Relaxed crystal structures

AuRuTe4 (P2/m), relaxed in r2SCAN+rVV10:
{"group": "P2/m", "cell": {"a": 5.349, "b": 4.031, "c": 7.329, "beta": 90.97}, "sites": [["Au", "1a", 0, 0, 0], ["Ru", "1f", 0, 0.5, 0.5], ["Te", "2m", 0.2865, 0, 0.6148], ["Te", "2n", 0.2284, 0.5, 0.1817]]}

HfRuTe4 (Pnma), relaxed in r2SCAN+rVV10:
{"group": "Pnma", "cell": {"a": 23.555, "b": 4.048, "c": 6.656}, "sites": [["Hf", "4c", 0.0659, 0.25, 0.5852], ["Ru", "4c", 0.3026, 0.25, 0.5582], ["Te", "4c", 0.3569, 0.25, 0.9162], ["Te", "4c", 0.1325, 0.25, 0.9299], ["Te", "4c", 0.2576, 0.25, 0.1948], ["Te", "4c", 0.001, 0.25, 0.2276]]}

YIrTe4 (Pnma), relaxed in r2SCAN+rVV10:
{"group": "Pnma", "cell": {"a": 25.666, "b": 4.184, "c": 6.447}, "sites": [["Y", "4c", 0.0702, 0.25, 0.5003], ["Ir", "4c", 0.2971, 0.25, 0.5394], ["Te", "4c", 0.3449, 0.25, 0.8969], ["Te", "4c", 0.1362, 0.25, 0.9453], ["Te", "4c", 0.2582, 0.25, 0.1685], ["Te", "4c", -0.0241, 0.25, 0.227]]}

RbYTe4 (P4/nbm), relaxed in r2SCAN+rVV10:
{"group": "P4/nbm", "origin": 2, "cell": {"a": 6.857, "c": 8.983}, "sites": [["Y", "2a", 0.25, 0.25, 0], ["Rb", "2b", 0.25, 0.25, 0.5], ["Te", "8m", 0.6054, 0.3946, 0.2033]]}

CsLaTe4 (P4/nbm), relaxed in r2SCANh:
{"group": "P4/nbm", "origin": 2, "cell": {"a": 7.065, "c": 9.648}, "sites": [["La", "2a", 0.25, 0.25, 0], ["Cs", "2b", 0.25, 0.25, 0.5], ["Te", "8m", 0.6109, 0.3891, 0.2003]]}

CsScTe4 (P4/nbm), relaxed in r2SCAN+rVV10:
{"group": "P4/nbm", "origin": 2, "cell": {"a": 6.694, "c": 9.321}, "sites": [["Sc", "2a", 0.25, 0.25, 0], ["Cs", "2b", 0.25, 0.25, 0.5], ["Te", "8m", 0.6011, 0.3989, 0.1853]]}

CsDyTe4 (P4/nbm), relaxed in r2SCAN+rVV10:
{"group": "P4/nbm", "origin": 2, "cell": {"a": 6.857, "c": 9.397}, "sites": [["Dy", "2a", 0.25, 0.25, 0], ["Cs", "2b", 0.25, 0.25, 0.5], ["Te", "8m", 0.6052, 0.3948, 0.193]]}

CsYTe4 (P4/mcc), relaxed in r2SCAN+rVV10:
{"group": "P4/mcc", "cell": {"a": 7.158, "c": 8.339}, "sites": [["Y", "2a", 0, 0, 0.25], ["Cs", "2c", 0.5, 0.5, 0.25], ["Te", "8m", 0.3246, 0.1006, 0]]}

CsYTe4 (I4/mcm), relaxed in r2SCAN+rVV10:
{"group": "I4/mcm", "cell": {"a": 6.865, "c": 18.837}, "sites": [["Y", "4a", 0, 0, 0.25], ["Cs", "4c", 0, 0, 0], ["Te", "16l", 0.1446, 0.6446, 0.1532]]}
